Relaxed structures: Cmcm FeAl6(111) on Fm-3m LaTe(100)

3 cells of FeAl6(111) on 7 of LaTe(100), with [11-2] along [01-3]; the film is strained by +4.7% and −3.7% in the plane and −0.7% along its normal. The learned potential PET-MAD placed the film on the substrate, for up to three pairs of terminations. DFT then relaxed up to 6 Å on each side of the interface, with the rest of the substrate held and the rest of the film rigid, and the same atoms of each slab alone.

The interface (108 Al, 18 Fe, 28 La and 28 Te atoms), relaxed in r2SCAN+rVV10:
182
Lattice="4.5725 9.1449 0 -13.7174 4.5725 0 0 0 38.4" pbc="T T F"
Te -9.13 4.565 7.262
Te -4.557 4.565 7.262
Te 0.015 4.565 7.262
Te -9.13 9.137 7.262
Te -4.557 9.137 7.262
Te 0.015 9.137 7.262
Te -9.13 13.71 7.262
La -6.843 2.28 7.674
La -2.271 2.28 7.674
La -11.416 6.853 7.674
La -6.843 6.853 7.674
La -2.271 6.853 7.674
La 2.302 6.853 7.674
La -6.843 11.425 7.674
La -9.137 4.566 10.594
La -4.565 4.566 10.594
La 0.008 4.566 10.594
La -9.137 9.139 10.594
La -4.565 9.139 10.594
La 0.008 9.139 10.594
La -9.137 13.711 10.594
Te -2.278 2.281 10.749
Te -11.423 6.853 10.749
Te -6.85 6.853 10.749
Te -2.278 6.853 10.749
Te 2.295 6.853 10.749
Te -6.85 11.426 10.749
Te -2.278 11.426 10.749
La -2.268 2.286 13.893
Te -4.567 4.577 13.919
La -11.427 6.869 13.901
La -6.872 6.863 13.88
La -2.285 6.885 13.878
La 2.3 6.87 13.889
La -6.863 11.442 13.886
La -2.289 11.416 13.883
Te -13.705 4.585 13.973
Te -9.149 4.568 14.017
Te 0.002 4.595 14.025
Te -4.588 9.145 13.993
Te -9.14 9.159 13.997
Te 0.012 9.15 14.028
Te -11.43 6.929 17.039
Te -6.898 6.876 17.021
Te 2.461 7.015 17.036
Te -2.35 11.313 17.036
Te -2.299 2.388 17.061
Te -2.312 6.857 17.051
Te -6.871 11.509 17.078
La -4.737 4.529 17.245
La 0.123 4.786 17.701
La -9.158 4.583 17.793
La -4.569 9.038 17.84
La -9.108 9.168 17.816
La 0.047 9.152 17.946
La -0.023 0.25 18.147
Al 2.387 6.02 19.933
Al -2.146 7.466 20.007
Al -7.047 11.769 20.002
Al -2.462 10.266 20.14
Al 0.342 2.924 20.206
Al -6.851 4.049 20.18
Al -8.639 6.526 20.181
Al -6.776 8.953 20.194
Al -2.385 2.35 20.295
Al -4.067 4.614 20.266
Al -11.49 5.486 20.332
Al 2.075 8.739 20.296
Al -5.892 6.516 20.569
Fe 0.251 6.931 20.642
Fe -4.301 8.481 20.634
Fe -8.917 9.918 20.628
Al -1.422 4.949 20.713
Al -10.729 8.117 20.807
Al -9.363 12.17 21.062
Al -4.872 10.686 21.187
Al -9.438 4.096 21.25
Al -0.354 9.083 21.309
Al -5.01 2.466 21.402
Al -0.447 0.884 21.615
Al 0.803 4.969 22.03
Al -3.787 6.558 22.1
Al -8.478 8.146 22.247
Fe -0.97 3.056 22.395
Fe -5.483 4.608 22.36
Fe -10.078 6.133 22.357
Al -1.074 6.906 22.589
Al -5.639 8.495 22.599
Al -10.263 10.143 22.557
Al -7.492 10.67 22.65
Al -7.433 2.807 22.7
Al -11.934 4.261 22.721
Al 1.599 7.571 22.742
Al -2.91 9.148 22.677
Al -2.882 1.214 22.761
Al -7.637 5.642 22.8
Al -3.106 4.062 22.918
Al -12.276 7.096 22.937
Al -9.697 12.522 24.044
Al -0.577 9.42 24.128
Al -5.142 10.953 24.092
Al -5.384 3.098 24.307
Al -9.915 4.635 24.303
Al -0.826 1.594 24.359
Al -0.814 4.386 24.443
Al -5.41 5.896 24.448
Al 1.925 5.005 24.538
Al -9.996 7.42 24.478
Al -2.631 6.529 24.559
Al -7.195 8.045 24.575
Fe 1.868 8.912 24.808
Fe -2.71 10.442 24.783
Fe -7.269 11.969 24.772
Al 0.067 6.949 25.038
Al -4.499 8.486 25.028
Al -9.074 10.01 24.994
Al -3.274 1.936 25.468
Al -7.847 3.46 25.468
Al -12.419 4.984 25.468
Al 1.17 2.893 25.864
Al -3.403 4.417 25.864
Al -7.975 5.941 25.864
Al 2.386 7.024 26.317
Al -2.187 8.548 26.317
Al -6.759 10.072 26.317
Fe 0.593 5.064 26.526
Fe -3.98 6.588 26.526
Fe -8.552 8.112 26.526
Al 0.527 8.966 26.765
Al -4.046 10.491 26.765
Al -8.618 12.015 26.765
Al 3.282 9.573 26.886
Al -1.29 11.098 26.886
Al -5.863 12.622 26.886
Al -1.308 3.218 26.999
Al -5.881 4.742 26.999
Al -10.453 6.266 26.999
Al -1.542 6.039 27.208
Al -6.115 7.563 27.208
Al -10.687 9.087 27.208
Al -3.619 2.299 28.389
Al -8.191 3.823 28.389
Al -12.764 5.347 28.389
Al 0.733 3.618 28.544
Al -3.84 5.142 28.544
Al -8.412 6.667 28.544
Al 0.819 6.429 28.578
Al -3.754 7.954 28.578
Al -8.326 9.478 28.578
Al -1.025 8.611 28.736
Al -5.597 10.135 28.736
Al -10.17 11.659 28.736
Fe -1.215 1.746 28.991
Fe -5.788 3.271 28.991
Fe -10.36 4.795 28.991
Al 1.694 8.966 29.219
Al -2.878 10.491 29.219
Al -7.451 12.015 29.219
Al -1.731 3.891 29.81
Al -6.303 5.415 29.81
Al -10.876 6.939 29.81
Al -1.767 6.405 30.001
Al -6.339 7.929 30.001
Al -10.911 9.453 30.001
Fe 2.171 7.037 30.631
Fe -2.401 8.562 30.631
Fe -6.974 10.086 30.631
Al 3.806 9.015 30.778
Al -0.767 10.54 30.778
Al -5.339 12.064 30.778
Al 0.289 2.428 30.985
Al -4.283 3.952 30.985
Al -8.855 5.476 30.985
Al -2.658 1.756 31.103
Al -7.231 3.28 31.103
Al -11.803 4.804 31.103
Al 0.436 5.198 31.089
Al -4.137 6.722 31.089
Al -8.709 8.246 31.089
Al 0.01 7.994 31.236
Al -4.563 9.518 31.236
Al -9.135 11.042 31.236

The strained slab of Cmcm FeAl6(111) alone (108 Al and 18 Fe atoms), relaxed in r2SCAN+rVV10:
126
Lattice="4.5725 9.1449 0 -13.7174 4.5725 0 0 0 25.6" pbc="T T F"
Al 2.442 6.051 7.186
Al -2.132 7.573 7.187
Al -6.702 9.101 7.184
Al 0.456 3.107 7.327
Al -4.113 4.637 7.332
Al -8.695 6.149 7.325
Al 2.021 8.8 7.269
Al -2.548 10.324 7.266
Al -7.125 11.85 7.27
Al -2.486 2.429 7.438
Al -7.065 3.949 7.442
Al -11.63 5.476 7.439
Al -1.456 5.044 7.76
Al -6.036 6.569 7.767
Fe 0.272 6.981 7.823
Al -10.603 8.092 7.758
Fe -4.301 8.505 7.822
Fe -8.872 10.03 7.822
Al -0.325 9.161 8.396
Al -4.894 10.687 8.39
Al -9.471 12.208 8.399
Al -0.468 0.979 8.6
Al -5.039 2.504 8.598
Al -9.615 4.026 8.611
Al 0.76 5.046 9.184
Al -3.815 6.572 9.187
Al -8.383 8.091 9.179
Fe -0.968 3.118 9.47
Fe -5.541 4.642 9.468
Fe -10.114 6.166 9.472
Al -1.082 6.982 9.729
Al -5.654 8.513 9.729
Al -10.226 10.026 9.729
Al 1.629 7.638 9.833
Al -2.943 9.163 9.832
Al -7.517 10.686 9.834
Al -2.897 1.295 9.9
Al -7.468 2.816 9.9
Al -12.043 4.343 9.901
Al -3.119 4.114 9.997
Al -7.694 5.636 9.998
Al -12.265 7.162 9.997
Al -0.58 9.477 11.23
Al -5.152 11.002 11.228
Al -9.726 12.525 11.231
Al -0.809 1.619 11.435
Al -5.381 3.143 11.435
Al -9.955 4.668 11.438
Al -0.848 4.415 11.568
Al -5.421 5.939 11.567
Al -9.993 7.464 11.568
Al 1.905 5.041 11.671
Al -2.667 6.564 11.672
Al -7.24 8.088 11.67
Fe 1.861 8.954 11.93
Fe -2.712 10.479 11.929
Fe -7.284 12.003 11.93
Al 0.044 6.996 12.175
Al -4.528 8.521 12.174
Al -9.101 10.044 12.175
Al -3.286 1.975 12.597
Al -7.858 3.499 12.597
Al -12.431 5.023 12.597
Al 1.158 2.931 12.994
Al -3.414 4.455 12.994
Al -7.987 5.979 12.994
Al 2.374 7.062 13.447
Al -2.198 8.586 13.447
Al -6.771 10.111 13.447
Fe 0.581 5.102 13.656
Fe -3.991 6.626 13.656
Fe -8.564 8.15 13.656
Al 0.515 9.005 13.894
Al -4.057 10.529 13.894
Al -8.63 12.053 13.894
Al -1.302 0.467 14.015
Al -5.874 1.991 14.015
Al -10.446 3.515 14.015
Al -1.32 3.256 14.129
Al -5.892 4.78 14.129
Al -10.465 6.304 14.129
Al -1.554 6.077 14.337
Al -6.126 7.601 14.337
Al -10.699 9.126 14.337
Al -3.63 2.337 15.518
Al -8.203 3.861 15.518
Al -12.775 5.386 15.518
Al 0.722 3.657 15.674
Al -3.851 5.181 15.674
Al 0.808 6.468 15.707
Al -8.424 6.705 15.674
Al -3.765 7.992 15.707
Al -8.337 9.516 15.707
Al 3.536 7.125 15.866
Al -1.036 8.649 15.866
Al -5.609 10.174 15.866
Fe -1.226 1.785 16.121
Fe -5.799 3.309 16.121
Fe -10.371 4.833 16.121
Al 1.683 9.005 16.349
Al -2.89 10.529 16.349
Al -7.462 12.053 16.349
Al -1.742 3.929 16.939
Al -6.315 5.454 16.939
Al -10.887 6.978 16.939
Al -1.778 6.444 17.13
Al -6.35 7.968 17.13
Al -10.923 9.492 17.13
Fe 2.16 7.076 17.761
Fe -2.413 8.6 17.761
Fe -6.985 10.124 17.761
Al 3.795 9.054 17.908
Al -0.778 10.578 17.908
Al -5.351 12.102 17.908
Al 0.278 2.466 18.114
Al -4.294 3.991 18.114
Al -8.867 5.515 18.114
Al -2.67 1.794 18.232
Al -7.242 3.318 18.232
Al -11.814 4.842 18.232
Al 0.424 5.236 18.218
Al -4.148 6.76 18.218
Al -8.721 8.284 18.218
Al -0.002 8.032 18.366
Al -4.574 9.557 18.366
Al -9.147 11.081 18.366
